Relaxed surfaces of ScLuRh4Mg4 (P4/mmm)

Miller indices refer to the conventional cell with roughly a = 3.2 Å, c = 16.5 Å. A slab's termination, or an adsorbate's site, needn't be the most stable one. Unless it was free, the lattice is the bulk crystal's, which may come from another functional.

A (001) slab (1 Lu, 4 Mg, 4 Rh and 1 Sc atoms), relaxed in r2SCAN with the first 4 atoms held:
10
Lattice="3.2194 0 0 0 3.2194 0 0 0 29.6917" pbc="T T F"
Rh 0 0 12.486
Mg 1.61 1.61 13.919
Mg 0 0 15.984
Rh 1.61 1.61 17.438
Mg 1.61 1.61 7.646
Rh 0 0 9.047
Lu 1.61 1.61 10.772
Sc 0 0 19.028
Rh 1.61 1.61 20.625
Mg 0 0 22.054
